Relaxed structures from a DFT study of Al on Si's site next to interstitial Cu in SiO2 (P3221)

They can include metastable forms, forms that only their symmetry keeps from distorting, and reference structures, such as a clean host or a free molecule. Many lattices were held, and may come from another functional. Learned potentials proposed many of the starting structures, and made any amorphous part.

A supercell with the defect (1 Al, 1 Cu, 48 O and 23 Si atoms), relaxed in r2SCAN:
73
Lattice="0 -8.5203 -5.416 0 8.5203 -5.416 9.8384 0 -5.416" pbc="T T T"
Si 8.806 1.988 -14.399
O 8.19 0.591 -13.843
O 6.237 -1.083 -13.316
O 8.87 2.983 -13.117
Si 7.23 0.023 -12.676
Si 9.702 -4.289 -12.589
Si 9.714 4.234 -12.578
O 8.756 -3.126 -12.003
O 6.33 1.184 -12.007
O 8.712 5.333 -11.959
O 8.135 -0.632 -11.507
O 3.196 -0.583 -11.432
O 5.718 3.667 -11.445
Si 3.721 -1.993 -10.845
Si 8.658 -2.004 -10.847
Si 6.261 2.279 -10.82
Si 8.658 6.499 -10.845
O 5.188 -1.772 -10.212
O 2.844 2.513 -10.224
O 7.718 2.534 -10.178
O 7.948 -5.88 -10.143
O 2.75 -2.501 -9.652
O 7.659 -2.509 -9.686
O 7.609 6.068 -9.697
O 0.467 1.711 -9.554
O 5.271 1.758 -9.647
Si 6.201 -2.26 -9.054
Si 6.159 6.309 -9.05
Si 1.283 -2.294 -9.022
Si 3.805 2.015 -9.023
Si 8.729 2.008 -9.033
O 8.242 0.582 -8.461
O 5.579 4.936 -8.469
O 5.685 -3.625 -8.366
O 3.244 0.62 -8.396
O 0.81 -3.672 -8.337
O 1.314 -1.131 -7.887
O 6.303 -1.115 -7.909
O 3.858 -5.446 -7.832
O 3.845 3.109 -7.836
O 8.78 3.082 -7.827
Si 2.239 0.026 -7.281
Si 7.295 0.008 -7.289
Si 4.775 -4.285 -7.21
Si 4.732 4.327 -7.22
O 1.366 -7.342 -6.584
O 3.779 -3.174 -6.579
O 1.38 1.181 -6.579
O 6.407 1.19 -6.644
O 3.723 5.465 -6.646
O 3.169 -0.669 -6.095
O 8.211 -0.645 -6.128
O 5.71 3.876 -6.06
O 0.791 -4.874 -5.985
O 0.894 3.72 -6.012
Cu 4.778 0.411 -5.927
Si 1.352 -6.261 -5.378
Si 3.681 -2.083 -5.415
Si 1.364 2.303 -5.403
Al 6.394 2.462 -5.392
O 0.27 -1.739 -4.769
O 5.138 -1.711 -4.813
O 2.83 2.482 -4.771
O 0.273 6.699 -4.768
O 0.355 1.805 -4.251
O 2.695 -2.527 -4.242
O 5.271 1.722 -4.243
Si 1.241 -2.252 -3.586
Si 3.826 1.969 -3.595
O 0.72 -3.637 -2.96
O 3.239 0.592 -2.972
O 1.343 -1.131 -2.431
Si 2.29 0.015 -1.796

A supercell with the defect (1 Al, 1 Cu, 48 O and 23 Si atoms), relaxed in HSE06:
73
Lattice="0 -8.5203 -5.416 0 8.5203 -5.416 9.8384 0 -5.416" pbc="T T T"
Si 8.804 1.991 -14.4
O 8.186 0.601 -13.843
O 6.24 -1.074 -13.329
O 8.888 2.981 -13.121
Si 7.235 0.022 -12.68
Si 9.709 -4.288 -12.588
Si 9.721 4.231 -12.575
O 8.761 -3.14 -11.987
O 6.34 1.173 -11.996
O 8.714 5.313 -11.947
O 8.141 -0.648 -11.526
O 5.725 3.654 -11.457
O 3.202 -0.592 -11.442
Si 8.649 6.49 -10.851
Si 3.716 -1.997 -10.846
Si 8.651 -2.01 -10.846
Si 6.26 2.272 -10.821
O 5.172 -1.772 -10.2
O 2.831 2.507 -10.21
O 7.708 2.535 -10.17
O 7.939 -5.869 -10.129
O 2.732 -2.502 -9.668
O 7.642 -2.5 -9.694
O 5.261 1.76 -9.658
O 7.589 6.073 -9.715
O 0.453 1.705 -9.57
Si 6.194 -2.248 -9.051
Si 6.151 6.315 -9.053
Si 1.275 -2.286 -9.027
Si 3.805 2.02 -9.021
Si 8.728 2.013 -9.037
O 8.247 0.591 -8.46
O 5.582 4.946 -8.463
O 5.686 -3.606 -8.353
O 3.264 0.631 -8.375
O 0.813 -3.653 -8.323
O 1.321 -1.113 -7.911
O 6.302 -1.097 -7.919
O 3.866 -5.435 -7.841
O 3.853 3.119 -7.846
O 8.792 3.09 -7.839
Si 2.251 0.023 -7.282
Si 7.3 0.013 -7.293
Si 4.783 -4.285 -7.209
Si 4.738 4.329 -7.222
O 1.379 -7.349 -6.581
O 3.783 -3.192 -6.565
O 1.397 1.172 -6.571
O 6.422 1.187 -6.638
O 3.731 5.46 -6.641
O 3.168 -0.693 -6.111
O 8.214 -0.662 -6.149
O 5.713 3.87 -6.069
O 0.796 -4.887 -5.995
O 0.906 3.711 -6.022
Cu 4.802 0.385 -5.834
Si 1.35 -6.269 -5.38
Si 3.668 -2.095 -5.416
Si 1.365 2.298 -5.406
Al 6.398 2.463 -5.399
O 0.253 -1.737 -4.758
O 5.116 -1.713 -4.802
O 2.82 2.48 -4.761
O 0.254 6.694 -4.762
O 2.676 -2.535 -4.253
O 0.344 1.806 -4.267
O 5.263 1.736 -4.249
Si 1.234 -2.246 -3.587
Si 3.825 1.98 -3.594
O 3.252 0.605 -2.963
O 0.717 -3.622 -2.948
O 1.359 -1.12 -2.445
Si 2.301 0.017 -1.799

A supercell with the defect (1 Al, 1 Cu, 48 O and 23 Si atoms), relaxed in PBEsol:
73
Lattice="0 -8.5203 -5.416 0 8.5203 -5.416 9.8384 0 -5.416" pbc="T T T"
Si 8.807 1.985 -14.402
O 8.188 0.574 -13.861
O 6.23 -1.102 -13.294
O 8.847 2.977 -13.106
Si 7.227 0.025 -12.675
Si 9.693 -4.288 -12.591
Si 9.705 4.236 -12.581
O 8.741 -3.109 -12.022
O 6.313 1.198 -12.026
O 8.702 5.358 -11.983
O 8.139 -0.605 -11.486
O 3.194 -0.562 -11.413
O 5.715 3.689 -11.432
Si 3.726 -1.986 -10.846
Si 8.666 -1.994 -10.846
Si 6.263 2.287 -10.823
Si 8.665 6.51 -10.842
O 7.964 -5.874 -10.164
O 5.209 -1.761 -10.231
O 2.859 2.527 -10.24
O 7.734 2.545 -10.194
O 7.681 -2.517 -9.67
O 7.64 6.048 -9.673
O 2.772 -2.514 -9.637
O 5.287 1.75 -9.635
O 0.484 1.706 -9.538
Si 6.205 -2.272 -9.057
Si 1.29 -2.301 -9.022
Si 3.807 2.013 -9.024
Si 8.726 2 -9.029
Si 6.173 6.296 -9.045
O 8.227 0.563 -8.47
O 5.58 4.909 -8.485
O 0.803 -3.693 -8.359
O 5.683 -3.656 -8.394
O 3.241 0.602 -8.419
O 1.31 -1.15 -7.862
O 6.283 -1.138 -7.889
O 3.838 -5.462 -7.815
O 3.829 3.097 -7.818
O 8.757 3.07 -7.808
Si 2.238 0.029 -7.281
Si 7.274 0.004 -7.283
Si 4.767 -4.287 -7.216
Si 4.725 4.327 -7.218
O 6.371 1.203 -6.661
O 3.707 5.481 -6.666
O 1.346 -7.331 -6.597
O 3.77 -3.153 -6.603
O 1.362 1.191 -6.592
O 3.177 -0.641 -6.073
O 8.196 -0.618 -6.099
O 0.789 -4.852 -5.973
O 0.882 3.738 -5.995
O 5.703 3.899 -6.038
Cu 4.768 0.43 -5.922
Si 1.353 -6.253 -5.378
Si 3.699 -2.074 -5.414
Si 1.361 2.308 -5.401
Al 6.391 2.469 -5.39
O 0.295 -1.73 -4.786
O 5.171 -1.705 -4.827
O 2.842 2.494 -4.786
O 0.297 6.72 -4.784
O 2.722 -2.534 -4.228
O 5.285 1.708 -4.228
O 0.368 1.79 -4.231
Si 1.252 -2.262 -3.587
Si 3.824 1.959 -3.597
O 0.726 -3.663 -2.98
O 3.229 0.57 -2.989
O 1.327 -1.149 -2.411
Si 2.279 0.014 -1.794

A supercell with the defect (1 Al, 1 Cu, 48 O and 23 Si atoms), relaxed in RPBE:
73
Lattice="0 -8.5203 -5.416 0 8.5203 -5.416 9.8384 0 -5.416" pbc="T T T"
Si 8.805 1.982 -14.397
O 8.172 0.562 -13.877
O 6.214 -1.121 -13.277
O 8.837 2.959 -13.081
Si 7.212 0.022 -12.676
Si 9.686 -4.285 -12.595
Si 9.695 4.235 -12.58
O 8.732 -3.092 -12.041
O 6.286 1.196 -12.03
O 8.678 5.36 -11.993
O 8.142 -0.583 -11.478
O 3.197 -0.543 -11.403
O 5.706 3.697 -11.423
Si 8.674 -1.983 -10.851
Si 3.737 -1.974 -10.842
Si 6.256 2.285 -10.819
Si 8.672 6.511 -10.841
O 7.979 -5.842 -10.157
O 5.229 -1.738 -10.232
O 2.861 2.535 -10.244
O 7.738 2.543 -10.201
O 7.701 -2.521 -9.661
O 7.66 6.042 -9.655
O 2.796 -2.515 -9.619
O 5.287 1.737 -9.62
O 0.486 1.693 -9.534
Si 6.218 -2.271 -9.053
Si 1.297 -2.312 -9.028
Si 3.798 2.008 -9.02
Si 8.733 2 -9.031
Si 6.178 6.28 -9.041
O 8.258 0.543 -8.484
O 5.594 4.88 -8.487
O 0.808 -3.715 -8.375
O 5.688 -3.664 -8.398
O 3.223 0.586 -8.42
O 1.274 -1.159 -7.86
O 6.293 -1.138 -7.873
O 3.81 -5.458 -7.81
O 3.812 3.09 -7.802
O 8.735 3.069 -7.8
Si 2.205 0.022 -7.277
Si 7.299 0.01 -7.283
Si 4.756 -4.286 -7.217
Si 4.723 4.325 -7.211
O 6.409 1.237 -6.682
O 3.705 5.494 -6.671
O 1.33 -7.327 -6.608
O 3.751 -3.144 -6.617
O 1.33 1.197 -6.598
O 3.138 -0.643 -6.05
O 8.211 -0.598 -6.079
Cu 4.757 0.448 -6.052
O 0.787 -4.838 -5.967
O 0.893 3.759 -5.992
O 5.697 3.911 -6.018
Si 1.348 -6.249 -5.379
Si 3.696 -2.078 -5.406
Si 1.37 2.319 -5.403
Al 6.398 2.479 -5.371
O 0.315 -1.719 -4.802
O 5.181 -1.721 -4.833
O 2.869 2.49 -4.811
O 0.322 6.712 -4.81
O 2.734 -2.56 -4.208
O 5.315 1.715 -4.187
O 0.39 1.805 -4.214
Si 1.252 -2.269 -3.588
Si 3.836 1.957 -3.595
O 0.708 -3.678 -2.997
O 3.228 0.558 -3.001
O 1.315 -1.159 -2.4
Si 2.274 0.014 -1.795
